Relaxed crystal structures

Li2SrSiS4 (I-42m), relaxed in r2SCAN+rVV10:
{"group": "I-42m", "cell": {"a": 6.476, "c": 7.7}, "sites": [["Li", "4d", 0, 0.5, 0.25], ["Sr", "2a", 0, 0, 0], ["Si", "2b", 0, 0, 0.5], ["S", "8i", 0.1912, 0.1912, 0.3428]]}

Li2HgSnSe4 (I-42m), relaxed in r2SCAN+rVV10:
{"group": "I-42m", "cell": {"a": 5.92, "c": 11.741}, "sites": [["Li", "4d", 0, 0.5, 0.25], ["Hg", "2a", 0, 0, 0], ["Sn", "2b", 0, 0, 0.5], ["Se", "8i", 0.2397, 0.2397, 0.3675]]}

CaAg2SnS4 (I-42m), relaxed in r2SCAN+rVV10:
{"group": "I-42m", "cell": {"a": 6.18, "c": 10.523}, "sites": [["Ag", "4d", 0, 0.5, 0.25], ["Ca", "2a", 0, 0, 0], ["Sn", "2b", 0, 0, 0.5], ["S", "8i", 0.2267, 0.2267, 0.3711]]}

Mg2SnSiN4 (I-42m), relaxed in r2SCAN+rVV10:
{"group": "I-42m", "cell": {"a": 4.504, "c": 9.466}, "sites": [["Mg", "4d", 0, 0.5, 0.25], ["Sn", "2a", 0, 0, 0], ["Si", "2b", 0, 0, 0.5], ["N", "8i", 0.2197, 0.2197, 0.3864]]}

Li2SrSnO4 (I-42m), relaxed in r2SCAN+rVV10:
{"group": "I-42m", "cell": {"a": 5.406, "c": 6.85}, "sites": [["Li", "4d", 0, 0.5, 0.25], ["Sr", "2a", 0, 0, 0], ["Sn", "2b", 0, 0, 0.5], ["O", "8i", 0.2098, 0.2098, 0.3344]]}
